Relaxed structures: P-1 Ca2V2O7(101) on Pca21 ZrO2(100)

1 cell of Ca2V2O7(101) on 2 of ZrO2(100), with [010] along [011]; the film is strained by +5.0% and −1.7% in the plane and −0.7% along its normal. The learned potential PET-MAD placed the film on the substrate, for up to three pairs of terminations. DFT then relaxed up to 6 Å on each side of the interface, with the rest of the substrate held and the rest of the film rigid, and the same atoms of each slab alone.

The interface (16 Ca, 112 O, 16 V and 28 Zr atoms), relaxed in r2SCAN+rVV10:
172
Lattice="5.0641 5.0854 0 -5.0641 5.0854 0 0 0 56" pbc="T T F"
O 0.026 3.837 6.812
O 0.026 8.922 6.812
O -2.555 6.23 6.994
O 2.509 6.23 6.994
Zr 1.216 2.555 7.761
Zr 1.216 7.64 7.761
Zr -1.234 5.036 7.917
Zr 3.831 5.036 7.917
O -2.325 3.485 8.617
O 2.74 3.485 8.617
O 0.097 1.267 8.873
O 0.097 6.352 8.873
O 0.111 3.8 9.41
O 0.111 8.885 9.41
O -2.299 5.948 9.739
O 2.765 5.948 9.739
Zr -1.213 2.543 10.358
Zr -1.213 7.628 10.358
Zr -3.875 5.065 10.646
Zr 1.19 5.065 10.646
O -2.859 3.311 11.241
O 2.206 3.311 11.241
O -0.178 1.264 11.66
O -0.178 6.349 11.66
O -0.184 3.803 11.981
O -0.184 8.888 11.981
O -2.889 5.795 12.452
O 2.175 5.795 12.452
Zr 1.179 2.551 12.988
Zr 1.179 7.636 12.988
Zr -1.179 5.094 13.312
Zr 3.885 5.094 13.312
O -2.175 3.252 13.849
O 2.889 3.252 13.849
O 0.195 1.272 14.376
O 0.195 6.357 14.376
O 0.195 3.814 14.561
O 0.195 8.9 14.561
O -2.175 5.795 15.088
O 2.889 5.795 15.088
Zr -1.179 2.551 15.624
Zr -1.179 7.636 15.624
Zr -3.885 5.094 15.948
Zr 1.179 5.094 15.948
O -2.889 3.252 16.484
O 2.175 3.252 16.484
O -0.195 1.272 17.012
O -0.195 6.357 17.012
O -0.195 3.814 17.197
O -0.195 8.9 17.197
O -2.889 5.795 17.724
O 2.175 5.795 17.724
Zr 1.179 2.551 18.26
Zr 1.179 7.636 18.26
Zr -1.179 5.094 18.584
Zr 3.885 5.094 18.584
O -2.175 3.252 19.12
O 2.889 3.252 19.12
O 0.184 1.267 19.61
O 0.192 6.352 19.611
O 0.199 8.896 19.847
O 0.173 3.821 19.913
O -2.192 5.821 20.345
O 2.868 5.83 20.366
Zr -1.205 2.539 20.924
Zr -1.154 7.612 20.894
Zr -3.864 5.07 21.187
Zr 1.19 5.114 21.259
O -2.83 3.335 21.818
O 2.24 3.309 21.779
O -0.143 1.252 22.193
O -0.149 6.357 22.194
O -0.177 8.879 22.507
O -0.12 3.826 22.661
O -2.828 5.881 22.989
O 2.235 5.903 23.07
Zr 1.271 2.525 23.507
Zr 1.157 7.591 23.695
Zr 3.937 5.048 23.777
Zr -1.312 4.988 23.892
O -2.265 3.328 24.495
O 2.616 3.54 24.524
O 0.089 1.359 24.789
O -0.078 6.293 24.795
O 0.166 9.112 25.154
O -2.518 5.649 26.078
V -4.205 5.478 26.281
Ca -1.21 7.689 26.285
O 0.38 1.622 27.237
O 2.6 3.931 27.585
O 0.517 9.356 27.743
O 0.248 6.596 27.774
O -2.332 2.782 28.371
Ca -1.21 4.912 28.425
V 1.048 7.877 28.548
V 2.166 3.51 29.118
Ca -0.715 1.403 29.253
O 0.482 3.625 29.282
O -2.421 6.913 29.427
O 2.96 4.684 30.162
O 0.64 7.771 30.192
O -1.406 5.008 30.669
O 0.683 0.713 30.907
O -1.72 2.317 31.215
V -2.766 6.112 31.247
Ca 1.434 5.889 31.513
Ca -0.5 9.024 31.793
V -1.37 3.719 32.039
O -2.438 7.522 32.08
O 0.24 3.987 32.363
O -2.703 4.837 32.635
O 0.376 7.21 33.102
O 3.022 5.117 33.197
O -1.703 2.852 33.852
O 0.35 1.021 34.107
Ca 1.592 3.263 34.056
V 3.754 6.284 34.269
V -0.035 6.824 34.713
Ca -2.935 4.76 34.928
O -1.695 7.002 34.879
O 0.357 5.171 35.132
O 0.699 7.992 35.785
O 3.342 5.896 35.879
O 1.36 3.188 36.35
O -1.585 4.034 36.621
V 0.025 4.302 36.946
O -3.973 5.587 36.903
Ca -0.847 9.165 37.185
Ca 2.265 7.218 37.495
V 1.395 1.913 37.741
O 0.327 5.715 37.782
O -2.059 7.266 38.064
O 0.062 3.03 38.337
O 3.141 5.404 38.804
O 0.723 8.396 38.899
O -4.002 6.131 39.554
O -1.95 4.3 39.809
Ca -0.708 6.542 39.758
V -3.61 4.477 39.971
V 2.73 5.018 40.415
Ca -0.17 2.954 40.63
O 1.07 5.196 40.581
O 3.122 3.364 40.834
O 3.464 6.185 41.487
O -4.021 4.089 41.581
O -0.94 6.467 42.052
O 1.179 2.227 42.323
O -1.208 3.781 42.605
V -2.274 7.581 42.648
Ca 1.917 7.359 42.887
Ca -0.034 0.326 43.197
V -0.86 5.187 43.429
O 3.121 3.895 43.48
O 0.766 5.463 43.735
O -2.209 6.301 44.032
O 0.812 8.729 44.456
O 3.522 6.609 44.593
O -1.151 4.356 45.247
Ca 2.054 4.744 45.536
O 0.924 2.529 45.558
V -0.759 2.682 45.646
V 0.386 8.413 46.055
Ca -2.388 6.234 46.306
O -1.271 8.486 46.268
O 0.766 6.713 46.444
O -3.835 4.452 47.03
O -1.255 2.33 47.192
O 1.404 4.585 47.88
V 0.485 5.928 48.091
O -1.2 5.523 48.258
Ca -2.438 3.541 48.549
O 1.131 7.012 49.198

The strained slab of P-1 Ca2V2O7(101) alone (16 Ca, 56 O and 16 V atoms), relaxed in r2SCAN+rVV10:
88
Lattice="5.0641 5.0854 0 -5.0641 5.0854 0 0 0 38.4" pbc="T T F"
O 0.271 9.368 7.359
Ca -1.214 7.729 7.94
O -2.449 5.753 8.293
V -4.137 5.363 8.466
O 0.019 1.628 8.675
O 2.705 3.85 9.341
O 0.168 6.869 9.503
O -4.397 4.589 10.121
Ca -1.246 5.054 10.237
O -2.371 2.796 10.269
V 1.035 7.965 10.494
V 2.191 3.525 10.891
Ca -0.634 1.469 11.019
O 0.505 3.686 10.977
O -2.483 6.939 11.296
O 2.969 4.685 11.948
O 0.619 7.64 12.093
O -1.438 4.997 12.504
O 0.652 0.743 12.807
O -1.703 2.32 13.057
V -2.786 6.111 13.111
Ca 1.474 5.863 13.382
Ca -0.499 9.025 13.642
V -1.37 3.72 13.889
O -2.437 7.523 13.93
O 0.241 3.988 14.212
O -2.702 4.838 14.484
O 3.023 5.118 15.046
O 0.377 7.211 14.951
O -1.702 2.853 15.701
Ca 1.592 3.264 15.905
O 0.35 1.022 15.957
V 3.755 6.285 16.118
V -0.034 6.825 16.562
O -1.694 7.003 16.728
Ca -2.934 4.761 16.778
O 0.358 5.172 16.981
O 0.7 7.993 17.634
O 3.343 5.896 17.729
O 1.36 3.189 18.2
O -1.585 4.035 18.471
V 0.026 4.303 18.796
O -3.972 5.588 18.752
Ca -0.847 9.166 19.035
Ca 2.266 7.219 19.344
V 1.395 1.914 19.591
O 0.328 5.716 19.631
O -2.058 7.267 19.914
O 0.063 3.031 20.186
O 3.142 5.405 20.653
O 0.724 8.396 20.748
O -4.002 6.132 21.403
Ca -0.707 6.543 21.607
O -1.949 4.301 21.659
V -3.609 4.478 21.82
V 2.73 5.019 22.264
O 1.071 5.197 22.43
Ca -0.169 2.955 22.48
O 3.123 3.365 22.683
O 3.465 6.186 23.336
O -4.021 4.09 23.431
O -0.939 6.468 23.902
O 1.18 2.228 24.172
O -1.207 3.782 24.454
V -2.274 7.582 24.498
Ca 1.918 7.359 24.737
Ca -0.033 0.327 25.046
O 3.122 3.896 25.33
V -0.859 5.188 25.279
O 0.766 5.464 25.585
O -2.208 6.302 25.881
O 0.812 8.73 26.305
O 3.523 6.61 26.443
O -1.15 4.357 27.096
O 0.925 2.53 27.407
Ca 2.055 4.745 27.385
V -0.759 2.683 27.495
V 0.387 8.414 27.904
O -1.271 8.487 28.117
Ca -2.387 6.235 28.156
O 0.767 6.714 28.293
O -3.834 4.453 28.879
O -1.254 2.331 29.042
O 1.405 4.586 29.73
V 0.486 5.929 29.941
O -1.2 5.524 30.107
Ca -2.437 3.542 30.399
O 1.132 7.013 31.047
